Relaxed structures from a DFT study of these cases:
- N in place of one Al atom in the top plane of the Al/Ni-terminated NiAl(110) surface
- N in place of one Al atom 2.1 Å below the Al/Ni-terminated NiAl(110) surface
- N in place of one Al atom 4.2 Å below the Al/Ni-terminated NiAl(110) surface

They can include metastable forms, forms that only their symmetry keeps from distorting, and reference structures, such as a clean host or a free molecule. Many lattices were held, and may come from another functional. Learned potentials proposed many of the starting structures, and made any amorphous part.

A slab (35 Al, 1 N and 36 Ni atoms), relaxed in rev-vdW-DF2 with the first 24 atoms held:
72
Lattice="8.6358 0 0 -2.8786 8.1419 0 0 0 23.7" pbc="T T F"
Ni 0 0 5.5
Al 6.237 0.678 5.5
Ni 3.838 1.357 5.5
Al 1.439 2.035 5.5
Ni -0.96 2.714 5.5
Al 5.277 3.392 5.5
Ni 2.879 4.071 5.5
Al 0.48 4.75 5.5
Ni -1.919 5.428 5.5
Al 4.318 6.106 5.5
Ni 1.919 6.785 5.5
Al -0.48 7.463 5.5
Al 4.318 0 7.535
Ni 1.919 0.678 7.535
Al -0.48 1.357 7.535
Ni 5.757 2.035 7.535
Al 3.358 2.714 7.535
Ni 0.959 3.392 7.535
Al -1.439 4.071 7.535
Ni 4.798 4.75 7.535
Al 2.399 5.428 7.535
Ni 0 6.106 7.535
Al -2.399 6.785 7.535
Ni 3.838 7.463 7.535
Al 4.322 6.109 9.547
Ni 0.007 0.002 9.563
Al 6.235 0.676 9.55
Ni 3.824 1.353 9.566
Al 1.429 2.055 9.58
Ni 7.662 2.722 9.564
Al 5.27 3.392 9.55
Ni 2.874 4.082 9.569
Al 0.48 4.747 9.591
Ni 6.719 5.416 9.572
Ni 1.928 6.774 9.575
Al -0.471 7.445 9.578
Ni 1.93 0.685 11.58
Al -0.477 1.38 11.583
Ni 5.734 2.034 11.55
Al 3.346 2.731 11.592
Al -1.431 4.065 11.627
Ni 4.802 4.758 11.557
Al 2.404 5.432 11.632
Al -2.382 6.777 11.586
Ni 3.868 7.459 11.564
Al 1.443 8.123 11.593
Ni 0.954 3.439 11.699
Ni 0.02 6.064 11.686
Al 6.241 0.681 13.574
Ni 3.87 1.37 13.573
Al 1.459 2.005 13.611
Ni -0.946 2.696 13.645
Al 5.298 3.395 13.583
Ni 2.901 4.059 13.642
Ni -1.917 5.451 13.613
Al 4.276 6.095 13.631
Ni 1.912 6.806 13.636
Al -0.485 7.497 13.609
Ni 5.74 8.132 13.552
Al 0.543 4.772 13.893
Ni 5.745 2.012 15.523
Ni 4.801 4.7 15.5
Ni 3.747 7.495 15.502
Ni 1.874 0.663 15.572
Al 4.295 0.04 15.742
Al 3.382 2.69 15.738
Ni 1.019 3.046 15.675
Ni -0.179 6.408 15.674
Al 6.092 6.81 15.738
Al 8.076 1.241 15.764
Al 7.056 4.019 15.791
N 0.2 4.648 15.909

A slab (35 Al, 1 N and 36 Ni atoms), relaxed in rev-vdW-DF2 with the first 24 atoms held:
72
Lattice="8.6358 0 0 -2.8786 8.1419 0 0 0 23.7" pbc="T T F"
Ni 0 0 5.5
Al 6.237 0.678 5.5
Ni 3.838 1.357 5.5
Al 1.439 2.035 5.5
Ni -0.96 2.714 5.5
Al 5.277 3.392 5.5
Ni 2.879 4.071 5.5
Al 0.48 4.75 5.5
Ni -1.919 5.428 5.5
Al 4.318 6.106 5.5
Ni 1.919 6.785 5.5
Al -0.48 7.463 5.5
Al 4.318 0 7.535
Ni 1.919 0.678 7.535
Al -0.48 1.357 7.535
Ni 5.757 2.035 7.535
Al 3.358 2.714 7.535
Ni 0.959 3.392 7.535
Al -1.439 4.071 7.535
Ni 4.798 4.75 7.535
Al 2.399 5.428 7.535
Ni 0 6.106 7.535
Al -2.399 6.785 7.535
Ni 3.838 7.463 7.535
Al 6.226 0.683 9.564
Ni 3.816 1.355 9.558
Al 1.427 2.039 9.573
Ni 7.665 2.71 9.565
Al 5.265 3.389 9.562
Ni 2.869 4.066 9.552
Al 0.471 4.749 9.565
Ni 6.711 5.424 9.566
Al 4.319 6.096 9.567
Ni 1.922 6.781 9.556
Al -0.487 7.451 9.571
Ni 5.75 8.14 9.577
Ni 1.887 0.673 11.584
Al 8.134 1.376 11.62
Ni 5.729 2.033 11.577
Al 3.366 2.72 11.617
Ni 0.921 3.404 11.597
Al 7.151 4.056 11.604
Ni 4.778 4.733 11.589
Al 2.398 5.419 11.593
Ni -0.001 6.074 11.615
Al 6.236 6.757 11.624
Ni 3.831 7.461 11.572
Al 1.423 8.137 11.581
Ni 0.032 0.017 13.614
Al 6.253 0.684 13.573
Ni 3.851 1.35 13.578
Al 1.435 2.051 13.605
Ni 2.907 4.067 13.607
Al 4.333 6.12 13.576
Ni 1.932 6.807 13.611
Al -0.474 7.456 13.608
Ni 7.6 2.795 13.669
Al 0.544 4.763 13.666
Ni 6.712 5.311 13.672
N 6.292 3.754 14.832
Ni 5.885 2.043 15.439
Ni 4.893 4.823 15.442
Ni 2.028 0.711 15.53
Ni 3.944 7.502 15.532
Al 3.48 2.724 15.633
Ni 1.14 3.378 15.582
Ni 0.136 6.239 15.579
Al 4.441 0.073 15.739
Al 2.521 5.467 15.721
Al -0.35 1.372 15.777
Al -2.292 6.853 15.772
Al -1.019 4.226 16.081

A slab (35 Al, 1 N and 36 Ni atoms), relaxed in rev-vdW-DF2 with the first 24 atoms held:
72
Lattice="8.6358 0 0 -2.8786 8.1419 0 0 0 23.7" pbc="T T F"
Ni 0 0 5.5
Al 6.237 0.678 5.5
Ni 3.838 1.357 5.5
Al 1.439 2.035 5.5
Ni -0.96 2.714 5.5
Al 5.277 3.392 5.5
Ni 2.879 4.071 5.5
Al 0.48 4.75 5.5
Ni -1.919 5.428 5.5
Al 4.318 6.106 5.5
Ni 1.919 6.785 5.5
Al -0.48 7.463 5.5
Al 4.318 0 7.535
Ni 1.919 0.678 7.535
Al -0.48 1.357 7.535
Ni 5.757 2.035 7.535
Al 3.358 2.714 7.535
Ni 0.959 3.392 7.535
Al -1.439 4.071 7.535
Ni 4.798 4.75 7.535
Al 2.399 5.428 7.535
Ni 0 6.106 7.535
Al -2.399 6.785 7.535
Ni 3.838 7.463 7.535
Al 6.227 0.695 9.569
Ni 3.819 1.366 9.576
Al 1.435 2.036 9.561
Ni 7.668 2.726 9.568
Al 5.277 3.392 9.577
Ni 2.886 4.058 9.568
Al 0.483 4.749 9.561
Ni -1.901 5.418 9.576
Al 4.327 6.09 9.569
Ni 1.928 6.789 9.557
Al -0.48 7.463 9.558
Ni 5.748 8.138 9.558
Al 4.314 0.014 11.591
Ni 1.901 0.68 11.577
Al 8.145 1.368 11.581
Ni 5.753 2.051 11.622
Ni 0.959 3.392 11.569
Ni 4.801 4.734 11.622
Al 2.408 5.417 11.581
Ni 0.017 6.105 11.577
Al 6.239 6.77 11.591
Ni 3.838 7.463 11.568
Al 3.392 2.723 11.661
Al 7.162 4.061 11.662
Ni 0.031 0.02 13.571
Al 6.239 0.676 13.58
Ni 3.85 1.322 13.648
Al 1.463 2.052 13.601
Ni -0.926 2.676 13.641
Ni 2.844 4.109 13.641
Al 0.455 4.733 13.601
Ni -1.932 5.463 13.649
Al 4.315 6.109 13.58
Ni 1.888 6.765 13.571
Al -0.48 7.463 13.617
Ni 1.993 0.752 15.544
Ni 0.96 3.393 15.548
Ni -0.074 6.033 15.544
Ni 3.838 7.464 15.526
Ni 5.871 1.705 15.643
Ni 4.685 5.08 15.643
Al 3.495 2.778 15.657
Al 7.062 4.007 15.659
Al -2.364 6.894 15.75
Al 1.405 8.033 15.75
Al -0.394 1.321 15.761
Al 2.314 5.464 15.76
N 5.278 3.393 16.062

A slab (35 Al, 1 N and 36 Ni atoms), relaxed in rev-vdW-DF2 with the first 24 atoms held:
72
Lattice="8.6358 0 0 -2.8786 8.1419 0 0 0 23.7" pbc="T T F"
Ni 0 0 5.5
Al 6.237 0.678 5.5
Ni 3.838 1.357 5.5
Al 1.439 2.035 5.5
Ni -0.96 2.714 5.5
Al 5.277 3.392 5.5
Ni 2.879 4.071 5.5
Al 0.48 4.75 5.5
Ni -1.919 5.428 5.5
Al 4.318 6.106 5.5
Ni 1.919 6.785 5.5
Al -0.48 7.463 5.5
Al 4.318 0 7.535
Ni 1.919 0.678 7.535
Al -0.48 1.357 7.535
Ni 5.757 2.035 7.535
Al 3.358 2.714 7.535
Ni 0.959 3.392 7.535
Al -1.439 4.071 7.535
Ni 4.798 4.75 7.535
Al 2.399 5.428 7.535
Ni 0 6.106 7.535
Al -2.399 6.785 7.535
Ni 3.838 7.463 7.535
Ni 3.872 1.312 9.536
Ni 7.628 2.724 9.528
Ni 2.87 4.123 9.531
Al 0.466 4.784 9.524
Ni 6.683 5.397 9.545
Ni 1.955 6.8 9.545
Al -0.468 7.423 9.525
Ni 5.745 8.128 9.533
Al 6.256 0.689 9.571
Al 5.208 3.367 9.61
Al 4.329 6.105 9.575
Al 1.502 2.06 9.669
Al 4.438 0.019 11.609
Ni 2.139 0.34 11.616
Al 8.132 1.382 11.615
N 1.314 1.991 11.585
Ni 5.775 2.066 11.634
Ni 0.922 3.795 11.615
Al 7.17 4.098 11.609
Ni 4.791 4.721 11.624
Al 2.493 5.493 11.612
Ni 0.051 6.123 11.612
Al 6.248 6.727 11.611
Ni 3.933 7.493 11.624
Al 1.536 2.072 13.497
Al 5.22 3.377 13.644
Al 6.285 0.695 13.683
Ni 3.9 1.304 13.654
Ni 7.65 2.751 13.669
Ni 2.884 4.147 13.668
Al 0.48 4.804 13.707
Ni 6.703 5.404 13.666
Al 4.347 6.114 13.671
Ni 1.974 6.808 13.661
Al -0.444 7.416 13.707
Ni -2.859 8.12 13.659
Ni 1.915 0.738 15.501
Ni 0.987 3.343 15.507
Ni 5.769 2.055 15.615
Ni 4.828 4.758 15.608
Ni 0.018 6.111 15.642
Ni 3.845 7.454 15.615
Al 3.372 2.725 15.748
Al 4.328 0.011 15.788
Al -0.463 1.357 15.76
Al -1.418 4.079 15.804
Al 2.414 5.421 15.795
Al -2.378 6.797 15.804

A slab (35 Al, 1 N and 36 Ni atoms), relaxed in rev-vdW-DF2 with the first 24 atoms held:
72
Lattice="8.6358 0 0 -2.8786 8.1419 0 0 0 23.7" pbc="T T F"
Ni 0 0 5.5
Al 6.237 0.678 5.5
Ni 3.838 1.357 5.5
Al 1.439 2.035 5.5
Ni -0.96 2.714 5.5
Al 5.277 3.392 5.5
Ni 2.879 4.071 5.5
Al 0.48 4.75 5.5
Ni -1.919 5.428 5.5
Al 4.318 6.106 5.5
Ni 1.919 6.785 5.5
Al -0.48 7.463 5.5
Al 4.318 0 7.535
Ni 1.919 0.678 7.535
Al -0.48 1.357 7.535
Ni 5.757 2.035 7.535
Al 3.358 2.714 7.535
Ni 0.959 3.392 7.535
Al -1.439 4.071 7.535
Ni 4.798 4.75 7.535
Al 2.399 5.428 7.535
Ni 0 6.106 7.535
Al -2.399 6.785 7.535
Ni 3.838 7.463 7.535
Al 1.461 1.995 9.516
Ni 2.853 4.072 9.51
Al 0.459 4.776 9.526
Al 6.214 0.678 9.585
Ni 3.831 1.365 9.577
Ni 7.651 2.714 9.568
Al 5.223 3.394 9.634
Ni 6.706 5.446 9.552
Al 4.307 6.078 9.585
Ni 1.907 6.769 9.612
Al -0.478 7.473 9.559
Ni 5.725 8.104 9.56
Ni 0.799 3.275 11.341
Al 4.32 0.086 11.628
Ni 1.914 0.681 11.567
Al 8.114 1.319 11.587
Al -1.434 4.102 11.599
Al 2.455 5.339 11.615
Ni 0.04 6.171 11.591
Al -2.36 6.817 11.606
Ni 3.824 7.419 11.63
Ni 5.734 2.07 11.65
Ni 4.874 4.805 11.661
N 1.945 3.845 12.699
Ni 0.172 0.129 13.63
Al 1.648 2.151 13.555
Ni -0.826 2.733 13.64
Ni -1.749 5.508 13.612
Ni 2.063 6.861 13.626
Al -0.332 7.556 13.631
Al 6.37 0.731 13.666
Ni 4.018 1.437 13.69
Al 5.48 3.447 13.689
Al 0.579 4.812 13.668
Al 4.508 6.229 13.696
Ni 3.262 4.194 13.943
Ni 2.107 0.831 15.533
Ni 5.959 2.095 15.632
Ni 1.161 3.462 15.634
Ni 5.014 4.858 15.633
Ni 0.212 6.192 15.555
Ni 4.033 7.575 15.615
Al 4.493 0.085 15.782
Al -0.281 1.455 15.789
Al -1.246 4.152 15.791
Al -2.192 6.89 15.787
Al 3.587 2.778 15.904
Al 2.588 5.566 15.874
